Relaxed crystal structures

MgF2 (Pa-3), relaxed in r2SCAN+rVV10:
{"group": "Pa-3", "cell": {"a": 4.92}, "sites": [["Mg", "4a", 0, 0, 0], ["F", "8c", 0.3414, 0.3414, 0.3414]]}

Sr2F5 (Ibam), relaxed in r2SCAN+rVV10:
{"group": "Ibam", "cell": {"a": 6.485, "b": 12.732, "c": 4.665}, "sites": [["Sr", "8j", 0.2294, 0.3826, 0], ["F", "4a", 0, 0, 0.25], ["F", "8g", 0, 0.2339, 0.25], ["F", "8j", 0.1449, 0.5773, 0]]}

Sr2F5 (R-3m), relaxed in r2SCAN+rVV10:
{"group": "R-3m", "cell": {"a": 8.331, "c": 10.35}, "sites": [["Sr", "3b", 0, 0, 0.5], ["Sr", "9d", 0.5, 0, 0.5], ["F", "6c", 0, 0, 0.0749], ["F", "6c", 0, 0, 0.2639], ["F", "18h", 0.1727, 0.8273, 0.0816]]}

BaBr4 (P-1), relaxed in r2SCAN+rVV10:
{"group": "P-1", "cell": {"a": 5.299, "b": 8.267, "c": 8.009, "alpha": 109.97, "beta": 90.38, "gamma": 94.83}, "sites": [["Ba", "2i", 0.2281, 0.3774, 0.1978], ["Br", "2i", 0.0801, 0.0106, 0.7737], ["Br", "2i", 0.2444, 0.3786, 0.6032], ["Br", "2i", 0.2857, 0.7075, 0.0563], ["Br", "2i", 0.3994, 0.8382, 0.6073]]}

Ba2F5 (Ibam), relaxed in r2SCAN+rVV10:
{"group": "Ibam", "cell": {"a": 6.951, "b": 13.632, "c": 4.913}, "sites": [["Ba", "8j", 0.2313, 0.3818, 0], ["F", "4a", 0, 0, 0.25], ["F", "8g", 0, 0.2371, 0.25], ["F", "8j", 0.1435, 0.5751, 0]]}

Ba2F5 (R-3m), relaxed in r2SCAN+rVV10:
{"group": "R-3m", "cell": {"a": 8.888, "c": 10.841}, "sites": [["Ba", "3b", 0, 0, 0.5], ["Ba", "9d", 0.5, 0, 0.5], ["F", "6c", 0, 0, 0.0721], ["F", "6c", 0, 0, 0.2581], ["F", "18h", 0.1714, 0.8286, 0.0826]]}
